Relaxed structures: Fm-3m DyH2(111) on P63/mmc Ru(0001)

4 cells of DyH2(111) on 7 of Ru(0001), with [1-10] along [5-4-10]; the film is strained by −2.3% and −2.3% in the plane and +0.9% along its normal. The learned potential PET-MAD placed the film on the substrate, for up to three pairs of terminations. DFT then relaxed up to 6 Å on each side of the interface, with the rest of the substrate held and the rest of the film rigid, and the same atoms of each slab alone.

The interface (16 Dy, 32 H and 42 Ru atoms), relaxed in r2SCAN+rVV10:
90
Lattice="-1.3496 7.0126 0 -5.3983 -4.6751 0 0 0 38.4" pbc="T T F"
Ru -5.397 -3.118 7.617
Ru -4.048 -0.78 7.617
Ru -1.349 -0.78 7.617
Ru -5.397 1.557 7.617
Ru -2.698 1.557 7.617
Ru -4.048 3.895 7.617
Ru -1.349 3.895 7.617
Ru -5.398 -1.558 9.669
Ru -2.699 -1.558 9.669
Ru -4.049 0.779 9.669
Ru -1.349 0.78 9.669
Ru -5.398 3.117 9.669
Ru -2.699 3.117 9.669
Ru -1.349 5.455 9.669
Ru -5.399 -3.118 11.82
Ru -4.049 -0.78 11.82
Ru -1.35 -0.78 11.82
Ru -5.399 1.557 11.82
Ru -2.7 1.557 11.82
Ru -4.049 3.895 11.82
Ru -1.35 3.895 11.82
Ru -5.41 -1.567 13.975
Ru -2.692 -1.564 13.969
Ru -4.052 0.78 13.961
Ru -1.342 0.776 13.974
Ru -5.405 3.13 13.976
Ru -2.703 3.13 13.969
Ru -1.364 5.447 13.97
Ru -4.044 -0.8 16.044
Ru -5.422 1.563 16.044
Ru -2.687 1.576 16.044
Ru -5.4 -3.118 16.125
Ru -1.346 -0.778 16.105
Ru -4.053 3.903 16.107
Ru -1.355 3.891 16.105
Ru -4.05 0.782 17.991
Ru -5.316 -1.528 18.229
Ru -2.672 -1.504 18.173
Ru -1.419 0.841 18.23
Ru -5.417 3.031 18.23
Ru -2.763 3.123 18.175
Ru -1.324 5.404 18.171
H -4.842 -1.278 19.925
H -1.876 1.122 19.925
H -5.442 2.494 19.926
Dy -4.054 0.78 20.647
Dy -3.32 -2.689 20.743
Dy -0.672 -0.457 20.745
Dy -1.414 3.145 20.743
H -5.402 -3.117 21.546
H -2.759 -0.684 21.544
H -5.967 0.387 21.544
H -3.431 2.631 21.544
H -2.701 4.675 21.719
H -3.392 -2.718 22.99
H -0.662 -0.382 22.992
H -4.053 0.779 22.977
H -1.355 3.098 22.99
Dy -5.402 -3.118 23.766
Dy -2.715 -0.76 23.783
Dy -6.053 0.389 23.783
Dy -3.39 2.706 23.784
H -4.726 -1.18 24.538
H -2.019 1.172 24.538
H -5.412 2.34 24.538
H -2.703 4.674 24.545
H -5.403 -3.117 25.983
H -2.704 -0.78 25.983
H -6.078 0.389 25.983
H -3.378 2.727 25.983
Dy -4.728 -1.17 26.763
Dy -2.029 1.167 26.763
Dy -5.403 2.336 26.763
Dy -2.704 4.673 26.763
H -3.377 -2.727 27.575
H -0.678 -0.389 27.575
H -4.052 0.78 27.575
H -1.353 3.117 27.575
H -4.73 -1.168 29.036
H -2.031 1.169 29.036
H -5.405 2.338 29.036
H -2.706 4.676 29.036
Dy -3.375 -2.727 29.765
Dy -0.676 -0.39 29.765
Dy -4.05 0.779 29.765
Dy -1.351 3.117 29.765
H -5.396 -3.11 30.734
H -2.697 -0.773 30.734
H -6.071 0.396 30.734
H -3.371 2.733 30.734

The strained slab of Fm-3m DyH2(111) alone (16 Dy and 32 H atoms), relaxed in r2SCAN+rVV10:
48
Lattice="-1.3496 7.0126 0 -5.3983 -4.6751 0 0 0 24" pbc="T T F"
H -4.723 -1.174 6.599
H -2.024 1.164 6.599
H -5.398 2.333 6.599
H -2.699 4.67 6.599
Dy -3.374 -2.732 7.577
Dy -0.675 -0.395 7.577
Dy -4.049 0.774 7.577
Dy -1.35 3.112 7.577
H -5.398 -3.121 8.248
H -2.699 -0.784 8.248
H -6.073 0.385 8.248
H -3.374 2.723 8.248
H -3.376 -2.731 9.72
H -0.676 -0.394 9.72
H -4.05 0.775 9.72
H -1.351 3.113 9.72
Dy -5.4 -3.12 10.502
Dy -2.701 -0.783 10.502
Dy -6.075 0.386 10.502
Dy -3.376 2.724 10.502
H -4.726 -1.175 11.298
H -2.027 1.162 11.298
H -5.401 2.331 11.298
H -2.702 4.669 11.298
H -5.402 -3.118 12.727
H -2.703 -0.78 12.727
H -6.077 0.389 12.727
H -3.377 2.726 12.727
Dy -4.727 -1.171 13.507
Dy -2.028 1.167 13.507
Dy -5.402 2.335 13.507
Dy -2.703 4.673 13.507
H -3.377 -2.727 14.319
H -0.677 -0.389 14.319
H -4.051 0.779 14.319
H -1.352 3.117 14.319
H -4.729 -1.169 15.78
H -2.03 1.169 15.78
H -5.404 2.338 15.78
H -2.704 4.675 15.78
Dy -3.374 -2.728 16.509
Dy -0.675 -0.39 16.509
Dy -4.049 0.778 16.509
Dy -1.35 3.116 16.509
H -5.395 -3.111 17.478
H -2.696 -0.773 17.478
H -6.07 0.395 17.478
H -3.37 2.733 17.478
